Relaxed surfaces of LiNiVO4 (P4122)

Miller indices refer to the conventional cell with roughly a = 5.8 Å, c = 8.2 Å. A slab's termination, or an adsorbate's site, needn't be the most stable one. Unless it was free, the lattice is the bulk crystal's, which may come from another functional.

A (100) slab with N2 added as an adsorbate (Li16N2Ni16O64V16, net moment 2 μB), relaxed in r2SCAN+rVV10 with the first 78 atoms held:
114
Lattice="8.1601 0 0 0 11.4998 0 0 0 26.0598" pbc="T T F"
O 1.761 1.441 6.065
O 2.378 4.301 6.07
O 1.761 7.191 6.065
O 2.378 10.051 6.07
Li 3.577 1.379 6.178
Li 3.577 7.128 6.178
O 4.266 2.81 7.347
O 4.266 8.56 7.347
O 4.223 0 7.378
V 0.904 1.455 7.445
V 3.207 4.299 7.416
O 4.223 5.75 7.378
V 0.904 7.205 7.445
V 3.207 10.048 7.416
O 8.045 0.078 7.485
O 8.016 2.894 7.452
O 8.045 5.828 7.485
O 8.016 8.644 7.452
Ni 6.158 2.866 7.668
Ni 6.158 8.616 7.668
Li 6.148 0 7.751
Li 6.148 5.75 7.751
O 2.063 1.465 8.816
O 2.071 4.281 8.797
Ni 0.063 4.374 8.82
O 2.063 7.215 8.816
O 2.071 10.031 8.797
Ni 0.063 10.124 8.82
Ni 4.07 1.375 8.864
Ni 4.07 7.125 8.864
O 6.089 1.46 8.998
O 6.15 4.293 8.98
O 6.089 7.21 8.998
O 6.15 10.043 8.98
Li 2.05 0.003 10.3
O 8.123 0.034 10.311
O 0.03 2.865 10.289
Ni 2.056 2.879 10.295
O 4.078 2.885 10.286
O 4.146 5.712 10.31
Li 2.05 5.753 10.3
O 8.123 5.784 10.311
O 0.03 8.615 10.289
Ni 2.056 8.629 10.295
O 4.078 8.635 10.286
O 4.146 11.462 10.31
V 7.182 1.452 10.383
V 5.092 4.295 10.382
V 7.182 7.202 10.383
V 5.092 10.045 10.382
Li 4.088 1.38 11.79
O 1.967 1.48 11.768
O 6.228 1.472 11.794
O 2.148 4.278 11.765
O 6.047 4.27 11.792
Li 0.008 4.37 11.77
Li 4.088 7.13 11.79
O 1.967 7.23 11.768
O 6.228 7.222 11.794
O 2.148 10.028 11.765
O 6.047 10.02 11.792
Li 0.008 10.12 11.77
O 0.066 0.038 13.25
V 1.012 1.455 13.178
V 3.102 4.298 13.177
O 4.043 5.716 13.248
O 0.066 5.788 13.25
V 1.012 7.205 13.178
V 3.102 10.047 13.177
O 4.043 11.466 13.248
O 4.111 2.885 13.271
Ni 6.136 2.871 13.265
O 8.158 2.865 13.274
Li 6.13 5.747 13.259
O 4.111 8.635 13.271
Ni 6.136 8.621 13.265
O 8.158 8.615 13.274
Li 6.13 11.497 13.259
O 2.063 7.205 14.54
O 2.071 1.453 14.581
O 2.01 4.29 14.562
O 2.044 9.975 14.62
Ni 4.142 1.4 14.734
O 6.138 4.295 14.748
Ni 8.151 4.386 14.688
Ni 4.11 7.143 14.717
Ni 0.014 10.121 14.678
O 6.156 10.06 14.732
O 6.149 1.479 14.762
O 6.136 7.232 14.764
Li 2.058 5.791 15.774
Li 2.072 11.487 15.818
Ni 2.078 2.889 15.891
O 3.935 8.664 16.002
V 7.29 1.47 16.14
O 3.937 2.879 16.104
V 4.978 4.323 16.115
O 3.957 5.703 16.077
V 7.295 7.228 16.118
Ni 2.098 8.722 16.076
V 5 10.099 16.088
O 3.982 11.47 16.084
O 0.144 0.022 16.166
O 0.188 2.957 16.213
O 0.134 5.773 16.174
O 0.199 8.734 16.164
Li 7.648 4.384 17.366
Li 7.655 10.153 17.352
O 6.466 1.459 17.49
O 5.833 4.34 17.497
O 6.486 7.248 17.478
O 5.837 10.063 17.481
N 2.21 7.96 17.743
N 2.329 7.53 18.749

A (100) slab with N2 added as an adsorbate (Li16N2Ni16O64V16), relaxed in r2SCAN+rVV10 with the first 78 atoms held:
114
Lattice="8.1601 0 0 0 11.4998 0 0 0 26.0598" pbc="T T F"
O 1.761 1.441 6.065
O 2.378 4.301 6.07
O 1.761 7.191 6.065
O 2.378 10.051 6.07
Li 3.577 1.379 6.178
Li 3.577 7.128 6.178
O 4.266 2.81 7.347
O 4.266 8.56 7.347
O 4.223 0 7.378
V 0.904 1.455 7.445
V 3.207 4.299 7.416
O 4.223 5.75 7.378
V 0.904 7.205 7.445
V 3.207 10.048 7.416
O 8.045 0.078 7.485
O 8.016 2.894 7.452
O 8.045 5.828 7.485
O 8.016 8.644 7.452
Ni 6.158 2.866 7.668
Ni 6.158 8.616 7.668
Li 6.148 0 7.751
Li 6.148 5.75 7.751
O 2.063 1.465 8.816
O 2.071 4.281 8.797
Ni 0.063 4.374 8.82
O 2.063 7.215 8.816
O 2.071 10.031 8.797
Ni 0.063 10.124 8.82
Ni 4.07 1.375 8.864
Ni 4.07 7.125 8.864
O 6.089 1.46 8.998
O 6.15 4.293 8.98
O 6.089 7.21 8.998
O 6.15 10.043 8.98
Li 2.05 0.003 10.3
O 8.123 0.034 10.311
O 0.03 2.865 10.289
Ni 2.056 2.879 10.295
O 4.078 2.885 10.286
O 4.146 5.712 10.31
Li 2.05 5.753 10.3
O 8.123 5.784 10.311
O 0.03 8.615 10.289
Ni 2.056 8.629 10.295
O 4.078 8.635 10.286
O 4.146 11.462 10.31
V 7.182 1.452 10.383
V 5.092 4.295 10.382
V 7.182 7.202 10.383
V 5.092 10.045 10.382
Li 4.088 1.38 11.79
O 1.967 1.48 11.768
O 6.228 1.472 11.794
O 2.148 4.278 11.765
O 6.047 4.27 11.792
Li 0.008 4.37 11.77
Li 4.088 7.13 11.79
O 1.967 7.23 11.768
O 6.228 7.222 11.794
O 2.148 10.028 11.765
O 6.047 10.02 11.792
Li 0.008 10.12 11.77
O 0.066 0.038 13.25
V 1.012 1.455 13.178
V 3.102 4.298 13.177
O 4.043 5.716 13.248
O 0.066 5.788 13.25
V 1.012 7.205 13.178
V 3.102 10.047 13.177
O 4.043 11.466 13.248
O 4.111 2.885 13.271
Ni 6.136 2.871 13.265
O 8.158 2.865 13.274
Li 6.13 5.747 13.259
O 4.111 8.635 13.271
Ni 6.136 8.621 13.265
O 8.158 8.615 13.274
Li 6.13 11.497 13.259
O 2.071 1.457 14.578
O 2.007 4.289 14.56
O 2.068 7.21 14.581
O 2.023 10.006 14.576
Ni 4.144 1.382 14.738
O 6.142 4.286 14.747
Ni 8.149 4.378 14.695
Ni 4.139 7.134 14.728
Ni 0.002 10.12 14.693
O 6.157 10.052 14.732
O 6.153 1.473 14.765
O 6.146 7.216 14.752
Li 2.059 5.755 15.789
Li 2.074 11.49 15.794
Ni 2.077 2.883 15.891
Ni 2.083 8.594 15.953
V 7.293 1.456 16.142
O 3.936 2.863 16.107
V 4.981 4.301 16.114
O 3.962 5.68 16.072
V 7.272 7.208 16.138
O 3.983 8.636 16.058
V 5 10.076 16.102
O 3.963 11.443 16.08
O 0.151 0.007 16.178
O 0.188 2.947 16.212
O 0.135 5.759 16.181
O 0.156 8.7 16.198
Li 7.645 4.373 17.367
Li 7.647 10.135 17.363
O 6.467 1.454 17.491
O 5.831 4.317 17.5
O 6.442 7.202 17.486
O 5.84 10.073 17.496
N 2.292 7.44 17.801
N 2.582 7.24 18.838

A (100) slab with N2 added as an adsorbate (Li16N2Ni16O64V16), relaxed in HSE06+D4 with the first 78 atoms held:
114
Lattice="8.1601 0 0 0 11.4998 0 0 0 26.0598" pbc="T T F"
O 1.761 1.441 6.065
O 2.378 4.301 6.07
O 1.761 7.191 6.065
O 2.378 10.051 6.07
Li 3.577 1.379 6.178
Li 3.577 7.128 6.178
O 4.266 2.81 7.347
O 4.266 8.56 7.347
O 4.223 0 7.378
V 0.904 1.455 7.445
V 3.207 4.299 7.416
O 4.223 5.75 7.378
V 0.904 7.205 7.445
V 3.207 10.048 7.416
O 8.045 0.078 7.485
O 8.016 2.894 7.452
O 8.045 5.828 7.485
O 8.016 8.644 7.452
Ni 6.158 2.866 7.668
Ni 6.158 8.616 7.668
Li 6.148 0 7.751
Li 6.148 5.75 7.751
O 2.063 1.465 8.816
O 2.071 4.281 8.797
Ni 0.063 4.374 8.82
O 2.063 7.215 8.816
O 2.071 10.031 8.797
Ni 0.063 10.124 8.82
Ni 4.07 1.375 8.864
Ni 4.07 7.125 8.864
O 6.089 1.46 8.998
O 6.15 4.293 8.98
O 6.089 7.21 8.998
O 6.15 10.043 8.98
Li 2.05 0.003 10.3
O 8.123 0.034 10.311
O 0.03 2.865 10.289
Ni 2.056 2.879 10.295
O 4.078 2.885 10.286
O 4.146 5.712 10.31
Li 2.05 5.753 10.3
O 8.123 5.784 10.311
O 0.03 8.615 10.289
Ni 2.056 8.629 10.295
O 4.078 8.635 10.286
O 4.146 11.462 10.31
V 7.182 1.452 10.383
V 5.092 4.295 10.382
V 7.182 7.202 10.383
V 5.092 10.045 10.382
Li 4.088 1.38 11.79
O 1.967 1.48 11.768
O 6.228 1.472 11.794
O 2.148 4.278 11.765
O 6.047 4.27 11.792
Li 0.008 4.37 11.77
Li 4.088 7.13 11.79
O 1.967 7.23 11.768
O 6.228 7.222 11.794
O 2.148 10.028 11.765
O 6.047 10.02 11.792
Li 0.008 10.12 11.77
O 0.066 0.038 13.25
V 1.012 1.455 13.178
V 3.102 4.298 13.177
O 4.043 5.716 13.248
O 0.066 5.788 13.25
V 1.012 7.205 13.178
V 3.102 10.047 13.177
O 4.043 11.466 13.248
O 4.111 2.885 13.271
Ni 6.136 2.871 13.265
O 8.158 2.865 13.274
Li 6.13 5.747 13.259
O 4.111 8.635 13.271
Ni 6.136 8.621 13.265
O 8.158 8.615 13.274
Li 6.13 11.497 13.259
O 2.028 4.292 14.542
O 2.048 1.455 14.562
O 2.045 7.208 14.565
O 2.039 10.015 14.551
Ni 8.141 4.38 14.707
Ni 8.152 10.122 14.707
Ni 4.161 1.374 14.762
O 6.181 1.466 14.801
O 6.122 4.292 14.774
Ni 4.157 7.128 14.753
O 6.174 7.21 14.79
O 6.133 10.056 14.76
Li 2.057 5.756 15.767
Li 2.071 11.489 15.77
Ni 2.077 2.884 15.897
Ni 2.081 8.602 15.95
O 3.942 2.87 16.124
V 4.973 4.299 16.128
O 3.945 5.65 16.088
O 3.978 8.639 16.086
V 4.988 10.068 16.117
O 3.945 11.411 16.096
O 0.163 0.018 16.204
V 7.306 1.452 16.166
O 0.188 2.94 16.238
O 0.147 5.77 16.204
V 7.288 7.205 16.161
O 0.163 8.692 16.226
Li 7.627 4.376 17.352
Li 7.631 10.135 17.351
O 6.493 1.447 17.5
O 5.818 4.322 17.498
O 6.472 7.196 17.496
O 5.827 10.074 17.493
N 2.329 7.377 17.919
N 2.645 7.117 18.927
